Relaxed surfaces of Pt2SnSi (P21/m)

Miller indices refer to the conventional cell with roughly a = 5.7 Å, b = 3.9 Å, c = 6.4 Å, beta = 90.3°. A slab's termination, or an adsorbate's site, needn't be the most stable one. Unless it was free, the lattice is the bulk crystal's, which may come from another functional.

A (001) slab (8 Pt, 4 Si and 4 Sn atoms), relaxed in PBEsol with the first 6 atoms held:
16
Lattice="3.7985 0 0 0 5.6735 0 0 0 26.0829" pbc="T T F"
Pt 2.849 2.86 10.92
Pt 2.849 5.614 11.421
Sn 0.95 1.654 12.47
Sn 2.849 4.019 13.613
Pt 0.95 0.06 14.662
Pt 0.95 2.814 15.163
Sn 2.849 3.956 7.075
Pt 0.95 5.669 8.385
Pt 0.95 2.813 8.703
Si 2.849 1.238 9.105
Si 0.95 4.474 10.424
Si 2.849 1.2 15.659
Si 0.95 4.435 16.977
Pt 2.849 2.86 17.38
Pt 2.849 0.004 17.698
Sn 0.95 1.717 19.008

A (011) slab (16 Pt, 8 Si and 8 Sn atoms), relaxed in PBEsol:
32
Lattice="5.6735 0 0 0.0181 7.505 0 0 0 26.3244" pbc="T T F"
Sn 1.889 0.827 6.969
Si 1.194 4.546 7.522
Pt 2.971 6.001 8.246
Pt 0.154 6.562 8.236
Pt 0.153 2.531 8.335
Pt 2.889 3.142 8.506
Si 4.676 4.572 9.166
Sn 4.021 0.805 9.264
Si 1.334 2.714 10.405
Sn 1.659 6.508 10.505
Pt 2.915 4.218 11.427
Pt 5.676 4.533 11.362
Pt 0.05 0.934 11.503
Pt 2.838 1.305 11.785
Si 4.558 2.762 12.643
Sn 4.162 6.491 12.598
Si 1.134 0.898 13.682
Sn 1.548 4.674 13.726
Pt 2.854 2.355 14.539
Pt 5.642 2.726 14.821
Pt 2.795 6.947 14.897
Pt 0.033 6.632 14.963
Sn 4.051 4.657 15.819
Si 4.358 0.946 15.919
Sn 1.671 2.855 17.06
Si 1.034 6.593 17.158
Pt 2.803 0.518 17.818
Pt 5.539 1.128 17.989
Pt 5.556 4.602 18.089
Pt 2.738 5.164 18.078
Si 4.516 6.619 18.802
Sn 3.802 2.833 19.355
